Relaxed surfaces of SCu2Cl (R3m)

Miller indices refer to the conventional cell with roughly a = 3.7 Å, c = 18.4 Å. A slab's termination, or an adsorbate's site, needn't be the most stable one. Unless it was free, the lattice is the bulk crystal's, which may come from another functional.

A (0001) slab (2 Cl, 4 Cu and 2 S atoms), relaxed in r2SCAN with the first 4 atoms held:
8
Lattice="3.689 0 0 -1.8445 3.1947 0 0 0 24.1989" pbc="T T F"
Cu 1.844 1.065 9.817
Cl 0 2.13 10.845
Cu 0 2.13 13.354
S 0 0 13.93
S 1.844 1.065 7.582
Cu 0 0 7.861
Cu 0 0 16.124
Cl 1.844 1.065 17.042
